Relaxed point defects in Ti4SnO10 (P-1)

Each is one defect in a periodic cell, named by the atoms that it adds and removes. Nearby atoms may have rearranged, and its site needn't be the most stable one. Unless it was free, the lattice is the bulk crystal's, which may come from another functional.

Ti in place of one O atom (O79Sn8Ti33, charge +5, atomic moments summing to 0.7 μB), loosely relaxed in r2SCAN:
120
Lattice="-9.2789 -5.5246 0.0195 -9.2848 5.525 -0.012 0.0073 2.6227 -12.6154" pbc="T T T"
Ti -11.645 -0.145 -12.576
Ti -18.502 2.647 -12.592
Ti -13.919 2.622 -12.597
Ti -7.011 5.309 -12.577
Ti -11.523 5.404 -12.596
O -13.012 1.079 -11.875
O -8.336 1.083 -11.895
O -3.679 1.074 -11.899
O -8.346 6.608 -11.906
O -7.89 -1.667 -11.801
O -12.53 3.849 -11.841
O -7.895 3.825 -11.81
O -3.234 3.833 -11.812
O -14.874 2.631 -10.883
O -10.235 2.609 -10.915
O -5.54 2.611 -10.891
O -0.924 2.612 -10.885
O -6.137 5.317 -10.853
O -10.739 -0.203 -10.844
O -6.102 -0.191 -10.83
O -10.745 5.313 -10.838
Ti -6.969 -1.756 -10.152
Ti -11.641 3.696 -10.185
Ti -11.53 -1.784 -10.106
Sn -9.284 1.008 -10.07
Sn -4.603 0.981 -10.071
Ti -6.879 3.676 -10.112
Sn -9.264 6.511 -10.079
Sn -13.987 0.983 -10.05
O -12.982 -0.648 -9.281
O -8.341 -0.631 -9.263
O -12.51 2.167 -9.295
O -7.829 2.197 -9.271
O -3.129 2.159 -9.261
O -12.988 4.851 -9.267
O -8.305 4.886 -9.26
O -17.12 2.208 -9.248
O -10.676 3.576 -8.388
O -10.631 -1.89 -8.319
O -6.036 -1.873 -8.282
O -10.235 0.878 -8.251
O -5.557 0.881 -8.252
O -5.986 3.624 -8.347
O -14.908 0.869 -8.192
O -10.172 6.367 -8.228
Ti -9.332 4.588 -7.763
Ti -13.823 -0.817 -7.641
Ti -4.588 -0.756 -7.583
Ti -9.189 -0.717 -7.588
Ti -11.644 1.956 -7.61
Ti -6.874 2.033 -7.577
Ti -2.196 2.072 -7.62
Ti -16.192 2.153 -7.595
O -12.562 0.524 -6.797
O -7.866 0.559 -6.784
O -3.248 0.581 -6.806
O -13.001 3.317 -6.762
O -8.354 3.323 -6.761
O -3.651 3.286 -6.76
O -8.39 -2.159 -6.69
O -17.249 0.681 -6.484
O -14.783 -0.775 -5.871
O -10.272 -0.617 -5.867
O -10.324 4.755 -5.886
O -5.528 -0.668 -5.805
O -10.743 2.029 -5.833
O -6.024 2.049 -5.812
O -15.347 2.124 -5.763
O -10.475 -3.587 -5.684
Ti -9.384 3.028 -5.186
Ti -9.245 6.033 -5.173
Ti -2.698 0.429 -5.051
Ti -15.781 0.453 -5.06
Ti -6.936 0.498 -5.08
Ti -4.615 3.23 -5.088
Ti -13.978 3.32 -5.084
Ti -9.414 -1.92 -5.029
Ti -11.786 0.479 -4.99
O -13.072 1.697 -4.354
O -8.343 1.726 -4.351
O -12.564 -1.067 -4.252
O -7.892 -1.059 -4.252
O -3.748 1.722 -4.28
O -8.004 4.894 -4.302
O -3.295 -1.07 -4.202
O -1.336 0.411 -3.509
O -10.181 3.302 -3.389
O -5.64 3.333 -3.397
O -10.227 -2.193 -3.323
O -5.566 -2.204 -3.32
O -15.342 0.501 -3.258
O -10.776 0.466 -3.328
O -6.111 0.479 -3.314
Sn -9.316 -3.78 -2.451
Ti -6.927 -1.084 -2.507
Sn -13.907 1.732 -2.466
Sn -9.301 1.66 -2.52
Sn -4.734 1.725 -2.465
Ti -11.506 4.395 -2.485
Ti -11.62 -1.068 -2.42
Ti -6.944 4.432 -2.406
O -12.403 2.878 -1.767
O -7.824 2.863 -1.759
O -7.789 -2.66 -1.744
O -12.496 -2.646 -1.726
O -8.353 0.032 -1.71
O -17.636 0.067 -1.677
O -12.99 0.062 -1.686
O -3.659 0.086 -1.722
O -15.315 -1.178 -0.784
O -10.676 -1.207 -0.771
O -6.006 -1.19 -0.778
O -10.643 4.329 -0.792
O -10.262 -3.97 -0.688
O -14.854 1.588 -0.663
O -10.215 1.568 -0.693
O -5.598 1.557 -0.652
Ti -6.911 -2.695 0.005
Ti -9.268 -0.037 -0.021
Ti -4.545 -0.025 -0.041

Sn in place of one O atom (O79Sn9Ti32, charge +2), loosely relaxed in r2SCAN:
120
Lattice="-9.2789 -5.5246 0.0195 -9.2848 5.525 -0.012 0.0073 2.6227 -12.6154" pbc="T T T"
O -12.99 1.055 -11.953
O -8.256 6.646 -11.976
O -8.337 1.047 -11.913
O -3.656 1.079 -11.919
O -12.548 3.767 -11.881
O -7.813 -1.69 -11.807
O -7.848 3.811 -11.822
O -3.278 3.902 -11.836
O -1.013 2.875 -11.129
O -6.022 -0.124 -10.915
O -14.815 2.607 -10.887
O -10.185 2.609 -10.914
O -5.494 2.662 -10.861
O -10.838 5.22 -10.925
O -10.802 -0.098 -10.848
O -6.202 5.449 -10.786
Ti -11.631 3.653 -10.155
Ti -11.637 -1.584 -10.109
Sn -13.812 0.959 -10.102
Sn -9.254 0.973 -10.078
Sn -4.557 1.017 -10.066
Ti -6.964 3.619 -10.103
Ti -6.766 -1.556 -10.002
Sn -16.945 1.247 -9.936
Sn -10.295 6.81 -9.88
O -2.928 2.051 -9.382
O -8.324 -0.698 -9.292
O -12.416 2.135 -9.287
O -7.794 2.153 -9.297
O -12.979 4.842 -9.277
O -13.026 -0.699 -9.237
O -8.248 4.864 -9.188
O -10.625 -1.908 -8.353
O -10.622 3.629 -8.363
O -14.849 0.919 -8.281
O -10.18 0.866 -8.254
O -5.531 0.9 -8.279
O -15.329 3.64 -8.334
O -6.008 3.643 -8.324
O -10.308 6.321 -7.914
Ti -9.264 4.813 -7.59
Ti -9.25 -0.677 -7.512
Ti -14.038 -0.636 -7.476
Ti -4.505 -0.603 -7.479
Ti -11.517 2.126 -7.534
Ti -6.869 2.101 -7.495
Ti -16.089 2.208 -7.287
Ti -2.283 2.269 -7.317
O -8.331 -2.228 -6.79
O -7.834 0.527 -6.814
O -17.08 0.601 -6.804
O -12.523 0.559 -6.817
O -12.961 3.334 -6.79
O -8.319 3.285 -6.753
O -3.737 3.345 -6.793
O -3.272 0.603 -6.74
O -10.186 -0.716 -5.86
O -14.862 -0.723 -5.798
O -5.55 -0.731 -5.841
O -10.674 2.042 -5.826
O -6.019 2.038 -5.815
O -10.194 4.801 -5.77
O -10.708 -3.411 -5.694
O -15.253 2.045 -5.716
Ti -11.709 0.501 -5.097
Ti -9.303 3.277 -5.132
Ti -9.256 -2.167 -5.004
Ti -16.378 0.421 -5.04
Ti -2.322 0.445 -4.999
Ti -7.019 0.488 -5.046
Ti -4.651 3.268 -5.038
Ti -13.871 3.368 -5.047
O -8.357 -3.815 -4.367
O -12.97 1.717 -4.372
O -8.34 1.685 -4.376
O -3.707 1.712 -4.359
O -12.531 -1.056 -4.294
O -7.873 -1.052 -4.279
O -3.242 -1.036 -4.258
O -7.899 4.452 -4.27
O -10.207 3.259 -3.356
O -5.569 3.268 -3.359
O -10.178 -2.217 -3.334
O -5.543 -2.232 -3.337
O -15.391 0.43 -3.332
O -10.749 0.43 -3.35
O -6.086 0.439 -3.322
O -1.458 0.443 -3.295
Sn -13.933 1.628 -2.568
Sn -9.29 1.611 -2.574
Sn -9.271 -3.867 -2.538
Ti -11.603 -1.076 -2.542
Ti -6.874 -1.107 -2.466
Sn -4.634 1.629 -2.541
Ti -11.492 4.371 -2.46
Ti -6.935 4.436 -2.513
O -12.443 -2.696 -1.783
O -7.782 -2.688 -1.767
O -12.466 2.818 -1.789
O -7.83 2.811 -1.784
O -17.605 0.036 -1.746
O -12.991 0 -1.747
O -8.33 0.009 -1.717
O -3.675 0.019 -1.697
O -15.306 -1.234 -0.812
O -10.673 -1.192 -0.806
O -6.005 -1.183 -0.786
O -10.636 4.272 -0.808
O -10.186 -3.92 -0.727
O -14.856 1.545 -0.74
O -10.204 1.532 -0.73
O -5.564 1.562 -0.709
Ti -11.598 -2.802 -0.09
Ti -11.624 2.632 -0.073
Ti -7 2.643 -0.116
Ti -6.989 -2.854 -0.035
Ti -13.973 -0.057 -0.026
Ti -9.288 -0.085 -0.041
Ti -4.58 -0.055 -0.034
Ti -18.502 -0.01 0.007

Sn in place of one O atom (O79Sn9Ti32, charge +4), loosely relaxed in r2SCAN:
120
Lattice="-9.2789 -5.5246 0.0195 -9.2848 5.525 -0.012 0.0073 2.6227 -12.6154" pbc="T T T"
Ti -6.977 -0.165 -12.587
Ti -13.972 2.617 -12.565
Ti -4.582 2.667 -12.567
Ti -11.631 5.393 -12.593
Ti -6.937 5.376 -12.588
Ti -11.59 -0.185 -12.541
O -12.989 1.052 -11.916
O -8.363 1.054 -11.919
O -3.709 1.058 -11.908
O -7.851 3.813 -11.863
O -8.339 6.585 -11.947
O -7.88 -1.697 -11.814
O -12.517 3.831 -11.832
O -3.208 3.806 -11.834
O -14.842 2.608 -10.887
O -10.189 2.606 -10.912
O -5.545 2.615 -10.888
O -0.883 2.604 -10.899
O -10.73 -0.219 -10.839
O -6.118 -0.201 -10.839
O -10.746 5.322 -10.85
O -6.111 5.319 -10.846
Ti -11.591 3.727 -10.152
Ti -6.981 3.712 -10.168
Ti -7.008 -1.772 -10.124
Sn -13.892 0.967 -10.076
Sn -9.267 0.967 -10.068
Sn -4.628 0.972 -10.069
Sn -9.234 6.478 -10.107
Ti -11.487 -1.853 -10.038
O -12.96 -0.689 -9.309
O -17.036 2.136 -9.315
O -3.133 2.148 -9.303
O -12.438 2.166 -9.307
O -7.801 2.158 -9.306
O -12.98 4.852 -9.291
O -8.351 -0.676 -9.227
O -8.31 4.851 -9.244
O -15.261 3.639 -8.37
O -5.989 3.612 -8.354
O -10.655 -1.866 -8.29
O -10.661 3.658 -8.338
O -10.149 6.41 -8.266
O -14.81 0.832 -8.227
O -10.175 0.894 -8.23
O -5.549 0.878 -8.238
Ti -13.838 -0.867 -7.678
Ti -16.036 2.133 -7.671
Ti -4.519 -0.718 -7.567
Ti -6.903 2.049 -7.612
Ti -2.203 2.031 -7.575
Ti -11.508 2.09 -7.612
Ti -9.253 4.755 -7.578
Ti -9.214 -0.707 -7.478
O -8.301 -2.247 -6.902
O -12.511 0.514 -6.855
O -7.833 0.528 -6.784
O -3.211 0.495 -6.824
O -3.662 3.244 -6.792
O -13.05 3.261 -6.775
O -8.35 3.288 -6.791
O -7.981 6.113 -6.623
O -14.724 -0.786 -5.878
O -5.535 -0.687 -5.835
O -1.401 1.939 -5.826
O -10.761 2.071 -5.807
O -6.049 2.079 -5.794
O -10.207 4.745 -5.824
O -10.163 -0.575 -5.722
O -15.458 2.056 -5.74
Sn -8.728 -3.326 -5.283
Ti -11.856 0.568 -5.16
Ti -16.021 0.166 -5.138
Ti -2.387 0.391 -5.063
Ti -6.827 0.567 -5.108
Ti -9.349 3.242 -5.121
Ti -4.479 3.209 -5.071
Ti -14.026 3.286 -5.116
O -3.727 1.647 -4.358
O -13.103 1.69 -4.37
O -7.747 -1.22 -4.324
O -12.521 -1.06 -4.269
O -8.529 1.396 -4.322
O -12.542 4.422 -4.272
O -7.834 4.381 -4.32
Ti -9.406 -0.528 -4.059
O -5.517 3.31 -3.358
O -10.185 3.351 -3.378
O -5.535 -2.203 -3.304
O -10.18 -2.046 -3.258
O -15.429 0.477 -3.342
O -10.811 0.53 -3.26
O -6.124 0.465 -3.305
O -1.487 0.476 -3.34
Sn -9.302 -3.82 -2.544
Sn -4.677 1.646 -2.516
Sn -13.963 1.678 -2.506
Ti -11.65 4.425 -2.527
Ti -6.911 4.404 -2.514
Ti -11.776 -1.13 -2.42
Ti -6.84 -1.115 -2.411
Sn -9.339 1.829 -2.408
O -8.498 -0.044 -1.914
O -7.777 -2.697 -1.768
O -12.424 2.812 -1.772
O -7.751 2.833 -1.767
O -12.452 -2.726 -1.744
O -17.642 0.025 -1.75
O -13.052 0.03 -1.716
O -3.726 0.003 -1.716
O -15.309 -1.185 -0.776
O -10.73 -1.183 -0.754
O -10.67 4.316 -0.803
O -10.199 -3.946 -0.712
O -6.048 -1.177 -0.743
O -14.861 1.573 -0.682
O -5.551 1.57 -0.677
O -10.204 1.567 -0.627
Ti -9.346 -0.082 -0.053
Ti -9.302 5.477 -0.099

Sn in place of one O atom (O79Sn9Ti32, charge +6), loosely relaxed in r2SCAN:
120
Lattice="-9.2789 -5.5246 0.0195 -9.2848 5.525 -0.012 0.0073 2.6227 -12.6154" pbc="T T T"
Ti -6.973 -0.107 -12.592
Ti -14.011 2.644 -12.569
Ti -4.514 2.638 -12.58
Ti -6.963 5.312 -12.598
Ti -11.55 5.371 -12.587
Ti -9.248 8.076 -12.583
Ti -11.649 -0.17 -12.52
O -3.691 1.045 -11.916
O -12.987 1.076 -11.917
O -8.364 1.051 -11.923
O -8.316 6.574 -11.885
O -7.892 -1.715 -11.826
O -12.525 3.837 -11.838
O -7.89 3.825 -11.822
O -3.247 3.821 -11.782
O -6.146 -0.227 -10.853
O -14.861 2.598 -10.895
O -10.202 2.616 -10.9
O -5.567 2.576 -10.907
O -6.098 5.292 -10.854
O -10.751 -0.193 -10.81
O -0.88 2.584 -10.841
O -10.721 5.315 -10.848
Ti -11.649 3.705 -10.18
Ti -6.929 3.673 -10.173
Ti -7.046 -1.804 -10.141
Sn -13.895 0.947 -10.112
Sn -4.656 0.913 -10.119
Sn -9.253 0.999 -10.074
Sn -9.216 6.478 -10.052
Ti -11.44 -1.77 -10.013
O -3.204 2.166 -9.35
O -12.945 -0.672 -9.251
O -8.386 -0.686 -9.283
O -12.467 2.168 -9.322
O -7.791 2.168 -9.277
O -8.328 4.834 -9.272
O -12.941 4.881 -9.262
O -17.017 2.151 -9.219
O -5.958 -1.776 -8.387
O -10.691 3.609 -8.368
O -10.673 -1.961 -8.281
O -10.195 0.879 -8.26
O -6.01 3.677 -8.328
O -14.755 0.909 -8.241
O -5.485 0.929 -8.245
O -10.145 6.437 -8.181
Ti -13.894 -0.756 -7.653
Ti -2.566 2.129 -7.655
Ti -9.254 4.46 -7.706
Ti -11.573 2.015 -7.613
Ti -6.82 2.06 -7.587
Ti -15.879 2.254 -7.608
Ti -9.159 -0.66 -7.513
Ti -4.497 -0.689 -7.525
O -8.283 -2.258 -6.812
O -16.966 0.467 -6.75
O -7.809 0.504 -6.813
O -3.172 0.544 -6.757
O -12.542 0.58 -6.789
O -13.059 3.294 -6.789
O -3.736 3.285 -6.8
O -8.359 3.205 -6.743
Sn -9.251 -3.961 -6.469
O -10.298 -0.497 -6.003
O -10.05 5.037 -5.907
O -14.684 -0.746 -5.8
O -5.535 -0.672 -5.809
O -6.014 2.066 -5.817
O -10.768 2.181 -5.826
O -15.353 2.073 -5.721
O -10.78 -3.25 -5.573
Ti -15.899 0.314 -5.088
Ti -6.908 0.632 -5.078
Ti -11.726 0.723 -5.118
Ti -14.001 3.363 -5.068
Ti -4.456 3.293 -4.971
Ti -9.238 3.406 -5.003
Ti -2.426 0.441 -4.946
Ti -9.695 -1.285 -4.478
O -8.331 1.788 -4.393
O -12.429 -1.086 -4.263
O -13.023 1.732 -4.292
O -3.728 1.663 -4.296
O -12.49 4.457 -4.27
O -7.889 4.6 -4.308
O -7.958 -1.032 -4.237
O -10.501 0.219 -3.476
O -5.544 3.321 -3.368
O -5.562 -2.177 -3.329
O -1.359 0.415 -3.337
O -15.416 0.516 -3.28
O -6.144 0.46 -3.31
O -10.208 3.242 -3.346
O -10.287 -2.371 -3.141
Sn -9.236 1.632 -2.55
Sn -4.716 1.64 -2.489
Sn -13.968 1.724 -2.483
Ti -11.576 4.366 -2.452
Ti -6.937 4.407 -2.458
Ti -11.761 -1.132 -2.353
Ti -6.911 -1.098 -2.424
Sn -9.375 -3.897 -2.305
O -7.801 -2.74 -1.815
O -7.788 2.835 -1.767
O -12.522 -2.697 -1.691
O -17.635 0.003 -1.68
O -8.337 0.005 -1.689
O -3.69 0.023 -1.71
O -12.996 0.071 -1.724
O -12.445 2.849 -1.746
O -15.301 -1.201 -0.785
O -10.708 -1.214 -0.755
O -6.042 -1.239 -0.77
O -10.234 1.531 -0.761
O -10.648 4.297 -0.78
O -5.589 1.526 -0.668
O -14.87 1.563 -0.674
O -10.271 -4.021 -0.549
Ti -9.352 -0.035 -0.024

Sn in place of one O atom (O79Sn9Ti32, charge +3, atomic moments summing to 0.8 μB), loosely relaxed in r2SCAN:
120
Lattice="-9.2789 -5.5246 0.0195 -9.2848 5.525 -0.012 0.0073 2.6227 -12.6154" pbc="T T T"
O -12.985 1.062 -11.959
O -8.339 1.041 -11.913
O -3.647 1.072 -11.909
O -8.269 6.611 -11.94
O -7.805 -1.693 -11.803
O -12.558 3.778 -11.849
O -7.841 3.796 -11.83
O -3.26 3.885 -11.828
O -0.958 2.853 -11.068
O -6.028 -0.127 -10.903
O -14.877 2.563 -10.873
O -10.19 2.608 -10.916
O -5.49 2.651 -10.864
O -10.792 5.22 -10.927
O -10.8 -0.103 -10.848
O -6.173 5.416 -10.801
Ti -11.639 -1.571 -10.099
Sn -13.785 0.956 -10.11
Sn -9.261 0.978 -10.076
Sn -4.558 1.013 -10.061
Ti -6.955 3.595 -10.118
Ti -11.622 3.654 -10.143
Ti -6.795 -1.54 -10.023
Sn -16.852 1.205 -9.938
Sn -10.331 6.804 -9.884
O -2.932 2.058 -9.378
O -8.336 -0.691 -9.289
O -12.414 2.148 -9.282
O -7.795 2.149 -9.296
O -12.969 4.853 -9.273
O -13.021 -0.693 -9.222
O -8.269 4.875 -9.231
O -15.35 3.634 -8.352
O -10.622 3.651 -8.36
O -10.631 -1.892 -8.348
O -14.9 0.924 -8.329
O -10.186 0.881 -8.25
O -5.529 0.907 -8.274
O -6.021 3.657 -8.329
O -10.248 6.378 -7.955
Ti -9.243 4.809 -7.6
Ti -9.259 -0.661 -7.503
Ti -14.058 -0.622 -7.473
Ti -4.5 -0.602 -7.478
Ti -11.518 2.132 -7.524
Ti -6.865 2.099 -7.501
Ti -16.099 2.23 -7.269
Ti -2.29 2.294 -7.312
O -8.339 -2.215 -6.781
O -7.839 0.536 -6.815
O -17.075 0.602 -6.805
O -12.544 0.579 -6.818
O -3.247 0.606 -6.761
O -12.964 3.343 -6.789
O -8.325 3.299 -6.761
O -3.745 3.363 -6.802
O -10.197 -0.711 -5.853
O -14.867 -0.717 -5.797
O -5.547 -0.721 -5.843
O -10.679 2.048 -5.82
O -6.024 2.048 -5.816
O -10.187 4.813 -5.794
O -10.707 -3.409 -5.699
O -15.257 2.055 -5.713
Ti -11.722 0.505 -5.094
Ti -9.31 3.282 -5.129
Ti -9.258 -2.158 -4.998
Ti -16.39 0.428 -5.034
Ti -7.023 0.496 -5.048
Ti -2.316 0.452 -5.011
Ti -4.66 3.271 -5.038
Ti -13.868 3.383 -5.042
O -8.363 -3.812 -4.361
O -12.975 1.722 -4.369
O -8.344 1.69 -4.38
O -3.707 1.712 -4.371
O -12.538 -1.053 -4.289
O -7.874 -1.047 -4.277
O -3.234 -1.032 -4.258
O -7.905 4.454 -4.267
O -10.206 3.262 -3.356
O -5.566 3.266 -3.356
O -10.183 -2.221 -3.328
O -5.541 -2.228 -3.334
O -15.396 0.427 -3.327
O -10.759 0.43 -3.347
O -6.087 0.44 -3.324
O -1.454 0.442 -3.297
Sn -13.937 1.629 -2.567
Sn -9.293 1.608 -2.576
Sn -9.273 -3.87 -2.528
Ti -11.602 -1.083 -2.547
Ti -6.872 -1.103 -2.472
Sn -4.627 1.622 -2.549
Ti -11.486 4.376 -2.462
Ti -6.93 4.426 -2.52
O -12.44 -2.706 -1.783
O -7.785 -2.69 -1.768
O -12.461 2.818 -1.784
O -7.832 2.806 -1.784
O -17.604 0.03 -1.732
O -12.999 -0.001 -1.733
O -8.331 0.007 -1.72
O -3.669 0.013 -1.699
O -15.315 -1.237 -0.805
O -10.669 -1.205 -0.808
O -6.003 -1.19 -0.784
O -10.631 4.271 -0.796
O -10.181 -3.942 -0.708
O -14.855 1.545 -0.733
O -10.214 1.523 -0.734
O -5.553 1.552 -0.714
Ti -11.59 -2.818 -0.096
Ti -11.634 2.612 -0.08
Ti -6.992 2.613 -0.128
Ti -6.995 -2.85 -0.049
Ti -13.983 -0.071 -0.039
Ti -9.294 -0.095 -0.049
Ti -4.572 -0.072 -0.038
Ti -9.205 5.474 -0.018

Sn in place of one O atom (O79Sn9Ti32, charge +5, atomic moments summing to 0.8 μB), relaxed in r2SCAN:
120
Lattice="-9.2789 -5.5246 0.0195 -9.2848 5.525 -0.012 0.0073 2.6227 -12.6154" pbc="T T T"
Ti -6.975 -0.168 -12.577
Ti -13.989 2.64 -12.551
Ti -4.574 2.668 -12.564
Ti -11.626 5.392 -12.587
Ti -6.926 5.37 -12.592
Ti -11.629 -0.17 -12.516
O -8.367 1.045 -11.935
O -13.002 1.059 -11.914
O -3.708 1.056 -11.909
O -7.852 3.807 -11.866
O -8.338 6.572 -11.932
O -7.869 -1.702 -11.82
O -12.523 3.83 -11.832
O -3.228 3.808 -11.816
O -14.843 2.607 -10.884
O -10.196 2.607 -10.928
O -5.547 2.61 -10.891
O -0.879 2.601 -10.882
O -10.742 5.318 -10.851
O -10.751 -0.208 -10.823
O -6.111 -0.199 -10.848
O -6.109 5.317 -10.849
Ti -11.592 3.728 -10.154
Ti -6.985 3.712 -10.179
Ti -7.012 -1.761 -10.125
Sn -13.897 0.965 -10.07
Sn -9.271 0.976 -10.087
Sn -4.622 0.978 -10.065
Sn -9.231 6.472 -10.092
Ti -11.485 -1.845 -10.029
O -12.966 -0.691 -9.306
O -17.016 2.134 -9.323
O -3.124 2.147 -9.288
O -12.444 2.17 -9.305
O -7.801 2.158 -9.314
O -12.968 4.862 -9.286
O -8.354 -0.662 -9.247
O -8.301 4.854 -9.227
O -15.233 3.648 -8.392
O -5.985 3.611 -8.356
O -10.661 -1.851 -8.283
O -10.665 3.664 -8.337
O -10.141 6.42 -8.257
O -14.805 0.831 -8.211
O -10.176 0.915 -8.245
O -5.541 0.881 -8.233
Ti -13.833 -0.875 -7.674
Ti -16.011 2.156 -7.697
Ti -4.499 -0.701 -7.562
Ti -2.194 2.047 -7.573
Ti -11.525 2.1 -7.612
Ti -6.901 2.063 -7.629
Ti -9.266 4.758 -7.571
Ti -9.229 -0.655 -7.504
O -8.269 -2.193 -7.001
O -12.504 0.51 -6.862
O -7.839 0.545 -6.79
O -3.183 0.509 -6.807
O -3.653 3.241 -6.781
O -13.058 3.257 -6.767
O -8.341 3.301 -6.79
O -17.298 0.623 -6.546
O -14.721 -0.783 -5.877
O -5.531 -0.682 -5.841
O -1.331 1.952 -5.803
O -10.758 2.057 -5.808
O -6.048 2.081 -5.793
O -10.217 4.727 -5.822
O -10.151 -0.592 -5.724
O -15.534 2.095 -5.705
Sn -8.661 -3.182 -5.355
Ti -11.861 0.565 -5.166
Ti -16.036 0.141 -5.135
Ti -2.351 0.405 -5.053
Ti -6.825 0.579 -5.132
Ti -9.356 3.232 -5.126
Ti -4.477 3.206 -5.064
Ti -14.029 3.306 -5.103
O -7.772 -1.314 -4.361
O -3.715 1.647 -4.357
O -13.116 1.683 -4.386
O -12.511 -1.067 -4.27
O -8.529 1.359 -4.323
O -12.525 4.441 -4.268
O -7.842 4.372 -4.314
Ti -9.412 -0.531 -4.062
O -10.187 3.332 -3.384
O -5.518 3.309 -3.354
O -5.518 -2.2 -3.3
O -10.148 -2.114 -3.3
O -6.14 0.439 -3.322
O -15.454 0.487 -3.348
O -10.808 0.503 -3.259
O -1.433 0.484 -3.34
Sn -4.686 1.629 -2.527
Sn -13.963 1.666 -2.518
Ti -11.652 4.402 -2.523
Ti -6.919 4.409 -2.502
Sn -9.38 -3.802 -2.415
Ti -11.799 -1.142 -2.419
Ti -6.84 -1.129 -2.407
Sn -9.333 1.82 -2.408
O -8.5 -0.062 -1.931
O -7.783 -2.722 -1.791
O -12.419 2.803 -1.781
O -7.756 2.835 -1.767
O -12.449 -2.747 -1.748
O -17.657 0.037 -1.739
O -13.059 0.012 -1.723
O -3.719 -0.003 -1.719
O -15.319 -1.182 -0.772
O -10.725 -1.205 -0.777
O -6.058 -1.187 -0.752
O -10.665 4.301 -0.801
O -14.857 1.574 -0.693
O -5.556 1.561 -0.688
O -10.233 -3.97 -0.62
O -10.208 1.554 -0.634
Ti -9.353 -0.087 -0.065
Ti -9.297 5.445 -0.069
